Relaxed structures: Fm-3m NbC(100) on Im-3m W(100)

1 cell of NbC(100) on 1 of W(100), with [01-1] along [001]; the film is strained by −0.2% and −0.2% in the plane and +0.3% along its normal. The learned potential PET-MAD placed the film on the substrate, for up to three pairs of terminations. DFT then relaxed up to 6 Å on each side of the interface, with the rest of the substrate held and the rest of the film rigid, and the same atoms of each slab alone.

The interface (6 C, 6 Nb and 8 W atoms), relaxed in r2SCAN+rVV10:
20
Lattice="3.1589 0 0 0 3.1589 0 0 0 38.4" pbc="T T F"
W 1.586 1.579 7.128
W 0.002 0.001 8.523
W 1.58 1.579 10.174
W 0 0 11.717
W 1.579 1.58 13.318
W 0 0.001 14.87
W 1.58 1.581 16.491
W 0.001 0.002 17.985
Nb 1.58 1.582 20.007
C 0.001 0.003 20.052
Nb 0 0.003 22.203
C 1.58 1.582 22.228
C 0.001 0.003 24.468
Nb 1.58 1.582 24.505
Nb 0 0.003 26.701
C 1.58 1.582 26.701
Nb 1.581 1.582 28.898
C 0.002 0.002 28.952
Nb 0.004 0.005 31.019
C 1.583 1.582 31.238

The strained slab of Fm-3m NbC(100) alone (6 C and 6 Nb atoms), relaxed in r2SCAN+rVV10:
12
Lattice="3.1589 0 0 0 3.1589 0 0 0 25.6" pbc="T T F"
C 0 0.003 7.181
Nb 1.579 1.582 7.373
C 1.579 1.582 9.439
Nb 0 0.003 9.522
C 3.158 0.003 11.719
Nb 1.579 1.582 11.662
Nb 3.159 0.003 13.931
C 1.579 1.582 13.931
Nb 1.581 1.582 16.128
C 0.001 0.002 16.182
Nb 0.003 0.005 18.249
C 1.583 1.582 18.468
